Relaxed structures from a DFT study of CH3CH2C adsorbed on Al-terminated γ-TiAl(110)

They can include metastable forms and reference structures, such as a clean host or a free molecule. Learned potentials proposed many of the starting structures, and made any amorphous part.

A slab (Al48C3H5Ti36), relaxed in rev-vdW-DF2 with the first 48 atoms held:
92
Lattice="12.1905 0 0 -4.0635 11.2331 0 0 0 25" pbc="T T F"
Al 0 1.404 6
Al 4.064 1.404 6
Al 8.127 1.404 6
Al 0 4.212 6
Al 4.064 4.212 6
Al 8.127 4.212 6
Al 0 7.021 6
Al 4.064 7.021 6
Al 8.127 7.021 6
Al 0 9.829 6
Al 4.064 9.829 6
Al 8.127 9.829 6
Ti 2.032 0 7.404
Ti 6.095 0 7.404
Ti 10.159 0 7.404
Ti 2.032 2.808 7.404
Ti 6.095 2.808 7.404
Ti 10.159 2.808 7.404
Ti -2.032 5.617 7.404
Ti 2.032 5.617 7.404
Ti 6.095 5.617 7.404
Ti -2.032 8.425 7.404
Ti 2.032 8.425 7.404
Ti 6.095 8.425 7.404
Al 0 1.404 8.808
Al 4.064 1.404 8.808
Al 8.127 1.404 8.808
Al 0 4.212 8.808
Al 4.064 4.212 8.808
Al 8.127 4.212 8.808
Al 0 7.021 8.808
Al 4.064 7.021 8.808
Al 8.127 7.021 8.808
Al 0 9.829 8.808
Al 4.064 9.829 8.808
Al 8.127 9.829 8.808
Ti 2.032 0 10.212
Ti 6.095 0 10.212
Ti 10.159 0 10.212
Ti 2.032 2.808 10.212
Ti 6.095 2.808 10.212
Ti 10.159 2.808 10.212
Ti -2.032 5.617 10.212
Ti 2.032 5.617 10.212
Ti 6.095 5.617 10.212
Ti -2.032 8.425 10.212
Ti 2.032 8.425 10.212
Ti 6.095 8.425 10.212
Al -0.002 1.399 11.635
Al 4.062 1.396 11.633
Al 8.129 1.405 11.633
Al 0.001 4.206 11.629
Al 4.061 4.22 11.629
Al 8.128 4.208 11.638
Al 0 7.03 11.633
Al 4.067 7.026 11.635
Al 8.126 7.016 11.631
Al -0.002 9.829 11.643
Al 4.064 9.832 11.638
Al 8.133 9.831 11.622
Ti 2.046 2.802 13.031
Ti 6.064 2.806 13.04
Ti 10.17 2.793 13.048
Ti -2.011 5.614 13.034
Ti 2.014 5.63 13.034
Ti 6.1 0.002 13.066
Ti 6.091 5.625 13.05
Ti -2.05 8.421 13.059
Ti 2.036 8.428 13.067
Ti 6.112 8.441 13.088
Ti -2.045 11.231 13.063
Ti 6.105 11.198 13.147
Al 8.087 1.444 14.337
Al 8.153 6.984 14.348
Al 0.038 1.435 14.355
Al 4.055 1.397 14.361
Al 0.006 4.211 14.361
Al 4.054 4.22 14.362
Al 8.134 4.21 14.356
Al -0.004 7.027 14.361
Al 4.037 7 14.35
Al -0.01 9.827 14.365
Al 4.027 9.828 14.398
Al 8.172 9.826 14.395
C 6.099 9.879 14.766
C 6.285 9.719 16.292
H 5.971 8.708 16.613
H 7.376 9.746 16.559
H 9.992 0.558 16.866
H 4.507 10.739 17.05
C 5.605 10.781 17.159
H 5.838 10.625 18.223

A slab (Al48C3H5Ti36), relaxed in rev-vdW-DF2 with the first 48 atoms held:
92
Lattice="12.1905 0 0 -4.0635 11.2331 0 0 0 25" pbc="T T F"
Al 0 1.404 6
Al 4.064 1.404 6
Al 8.127 1.404 6
Al 0 4.212 6
Al 4.064 4.212 6
Al 8.127 4.212 6
Al 0 7.021 6
Al 4.064 7.021 6
Al 8.127 7.021 6
Al 0 9.829 6
Al 4.064 9.829 6
Al 8.127 9.829 6
Ti 2.032 0 7.404
Ti 6.095 0 7.404
Ti 10.159 0 7.404
Ti 2.032 2.808 7.404
Ti 6.095 2.808 7.404
Ti 10.159 2.808 7.404
Ti -2.032 5.617 7.404
Ti 2.032 5.617 7.404
Ti 6.095 5.617 7.404
Ti -2.032 8.425 7.404
Ti 2.032 8.425 7.404
Ti 6.095 8.425 7.404
Al 0 1.404 8.808
Al 4.064 1.404 8.808
Al 8.127 1.404 8.808
Al 0 4.212 8.808
Al 4.064 4.212 8.808
Al 8.127 4.212 8.808
Al 0 7.021 8.808
Al 4.064 7.021 8.808
Al 8.127 7.021 8.808
Al 0 9.829 8.808
Al 4.064 9.829 8.808
Al 8.127 9.829 8.808
Ti 2.032 0 10.212
Ti 6.095 0 10.212
Ti 10.159 0 10.212
Ti 2.032 2.808 10.212
Ti 6.095 2.808 10.212
Ti 10.159 2.808 10.212
Ti -2.032 5.617 10.212
Ti 2.032 5.617 10.212
Ti 6.095 5.617 10.212
Ti -2.032 8.425 10.212
Ti 2.032 8.425 10.212
Ti 6.095 8.425 10.212
Al 0.002 1.413 11.633
Al 4.066 1.409 11.635
Al 8.125 1.404 11.633
Al 0.002 4.213 11.643
Al 4.057 4.211 11.623
Al 8.127 4.21 11.638
Al 0.001 7.012 11.633
Al 4.064 7.025 11.631
Al 8.124 7.015 11.635
Al -0.001 9.835 11.629
Al 4.063 9.833 11.638
Al 8.129 9.822 11.629
Ti 2.017 0.007 13.031
Ti 6.085 0.016 13.048
Ti 10.19 0.002 13.04
Ti -2.014 8.412 13.034
Ti 2.011 8.428 13.034
Ti 2.045 2.811 13.063
Ti 6.086 2.845 13.148
Ti 10.154 2.806 13.066
Ti 2.05 5.621 13.059
Ti 6.079 5.6 13.088
Ti 10.155 5.614 13.067
Ti 6.1 8.417 13.05
Al 8.168 1.365 14.337
Al 4.038 7.058 14.348
Al 0.008 1.411 14.361
Al 4.026 1.374 14.356
Al 0.01 4.214 14.365
Al 4.018 4.216 14.396
Al 8.165 4.214 14.398
Al 0.004 7.015 14.361
Al 8.154 7.042 14.35
Al -0.005 9.831 14.362
Al 4.057 9.832 14.356
Al 8.136 9.822 14.362
C 6.093 4.164 14.766
C 5.909 4.327 16.293
H 4.82 4.295 16.563
H 6.22 5.341 16.609
H 6.28 2.259 16.873
H 7.697 3.319 17.047
C 6.6 3.272 17.161
H 6.37 3.431 18.225

A slab (Al48C3H5Ti36), relaxed in rev-vdW-DF2 with the first 48 atoms held:
92
Lattice="12.1905 0 0 -4.0635 11.2331 0 0 0 25" pbc="T T F"
Al 0 1.404 6
Al 4.064 1.404 6
Al 8.127 1.404 6
Al 0 4.212 6
Al 4.064 4.212 6
Al 8.127 4.212 6
Al 0 7.021 6
Al 4.064 7.021 6
Al 8.127 7.021 6
Al 0 9.829 6
Al 4.064 9.829 6
Al 8.127 9.829 6
Ti 2.032 0 7.404
Ti 6.095 0 7.404
Ti 10.159 0 7.404
Ti 2.032 2.808 7.404
Ti 6.095 2.808 7.404
Ti 10.159 2.808 7.404
Ti -2.032 5.617 7.404
Ti 2.032 5.617 7.404
Ti 6.095 5.617 7.404
Ti -2.032 8.425 7.404
Ti 2.032 8.425 7.404
Ti 6.095 8.425 7.404
Al 0 1.404 8.808
Al 4.064 1.404 8.808
Al 8.127 1.404 8.808
Al 0 4.212 8.808
Al 4.064 4.212 8.808
Al 8.127 4.212 8.808
Al 0 7.021 8.808
Al 4.064 7.021 8.808
Al 8.127 7.021 8.808
Al 0 9.829 8.808
Al 4.064 9.829 8.808
Al 8.127 9.829 8.808
Ti 2.032 0 10.212
Ti 6.095 0 10.212
Ti 10.159 0 10.212
Ti 2.032 2.808 10.212
Ti 6.095 2.808 10.212
Ti 10.159 2.808 10.212
Ti -2.032 5.617 10.212
Ti 2.032 5.617 10.212
Ti 6.095 5.617 10.212
Ti -2.032 8.425 10.212
Ti 2.032 8.425 10.212
Ti 6.095 8.425 10.212
Al -0.004 1.408 11.646
Al 8.135 1.387 11.609
Al -0.006 4.205 11.643
Al 8.136 4.232 11.611
Al -0.001 7.015 11.636
Al 4.062 7.009 11.636
Al 8.124 7.035 11.63
Al 0.001 9.835 11.634
Al 4.057 9.813 11.628
Al 8.132 9.842 11.643
Al 4.069 1.417 11.657
Al 4.064 4.198 11.658
Ti 6.106 0.003 13.044
Ti 6.217 2.81 12.982
Ti 10.109 2.807 13.026
Ti 2.016 5.594 13.039
Ti 10.133 5.636 13.025
Ti -2.02 8.448 13.049
Ti 2.025 8.402 13.034
Ti 6.097 8.425 13.048
Ti 6.058 11.215 13.027
Ti 2.032 0.028 13.059
Ti 6.105 5.608 13.055
Ti 2.047 2.803 13.226
Al -0.115 1.399 14.357
Al 4.256 1.375 14.429
Al 8.134 1.389 14.369
Al -0.114 4.217 14.355
Al 4.215 4.222 14.42
Al 8.14 4.228 14.366
Al -0.008 7.006 14.366
Al 4.049 7.011 14.361
Al 8.13 7.04 14.362
Al 0.012 9.829 14.368
Al 4.049 9.807 14.358
Al 8.117 9.85 14.368
C 2.873 2.758 15.063
C 2.539 2.756 16.549
H 1.897 1.879 16.759
H 1.913 3.643 16.77
H 4.355 1.842 17.357
H 4.375 3.619 17.368
C 3.729 2.737 17.515
H 3.391 2.734 18.563

A slab (Al48C3H5Ti36), relaxed in rev-vdW-DF2 with the first 48 atoms held:
92
Lattice="12.1905 0 0 -4.0635 11.2331 0 0 0 25" pbc="T T F"
Al 0 1.404 6
Al 4.064 1.404 6
Al 8.127 1.404 6
Al 0 4.212 6
Al 4.064 4.212 6
Al 8.127 4.212 6
Al 0 7.021 6
Al 4.064 7.021 6
Al 8.127 7.021 6
Al 0 9.829 6
Al 4.064 9.829 6
Al 8.127 9.829 6
Ti 2.032 0 7.404
Ti 6.095 0 7.404
Ti 10.159 0 7.404
Ti 2.032 2.808 7.404
Ti 6.095 2.808 7.404
Ti 10.159 2.808 7.404
Ti -2.032 5.617 7.404
Ti 2.032 5.617 7.404
Ti 6.095 5.617 7.404
Ti -2.032 8.425 7.404
Ti 2.032 8.425 7.404
Ti 6.095 8.425 7.404
Al 0 1.404 8.808
Al 4.064 1.404 8.808
Al 8.127 1.404 8.808
Al 0 4.212 8.808
Al 4.064 4.212 8.808
Al 8.127 4.212 8.808
Al 0 7.021 8.808
Al 4.064 7.021 8.808
Al 8.127 7.021 8.808
Al 0 9.829 8.808
Al 4.064 9.829 8.808
Al 8.127 9.829 8.808
Ti 2.032 0 10.212
Ti 6.095 0 10.212
Ti 10.159 0 10.212
Ti 2.032 2.808 10.212
Ti 6.095 2.808 10.212
Ti 10.159 2.808 10.212
Ti -2.032 5.617 10.212
Ti 2.032 5.617 10.212
Ti 6.095 5.617 10.212
Ti -2.032 8.425 10.212
Ti 2.032 8.425 10.212
Ti 6.095 8.425 10.212
Al -0.001 1.413 11.633
Al 4.067 1.409 11.634
Al 8.126 1.399 11.631
Al -0.002 4.212 11.642
Al 4.064 4.215 11.638
Al 8.133 4.214 11.623
Al -0.002 7.012 11.633
Al 4.066 7.021 11.633
Al 8.124 7.015 11.635
Al -0.002 9.836 11.629
Al 4.064 9.825 11.638
Al 8.128 9.822 11.629
Ti 2.014 0.013 13.034
Ti -2.017 8.418 13.031
Ti 2.001 8.422 13.04
Ti 6.106 8.409 13.048
Ti 6.116 11.23 13.035
Ti 6.091 0.008 13.05
Ti 2.036 2.811 13.067
Ti 6.111 2.824 13.088
Ti 10.141 2.804 13.059
Ti 2.037 5.618 13.066
Ti 6.104 5.58 13.148
Ti 10.146 5.614 13.064
Al 4.037 1.382 14.35
Al 8.153 1.367 14.348
Al 4.023 7.059 14.338
Al -0.004 1.41 14.361
Al -0.01 4.21 14.365
Al 4.027 4.211 14.397
Al 8.172 4.209 14.396
Al -0.008 7.014 14.361
Al 8.164 7.051 14.356
Al -0.009 9.836 14.362
Al 4.069 9.825 14.356
Al 8.132 9.826 14.362
C 6.099 4.262 14.767
C 6.281 4.096 16.293
H 5.991 3.075 16.604
H 7.367 4.156 16.568
H 5.858 6.155 16.886
H 4.468 5.058 17.054
C 5.564 5.131 17.166
H 5.799 4.969 18.229
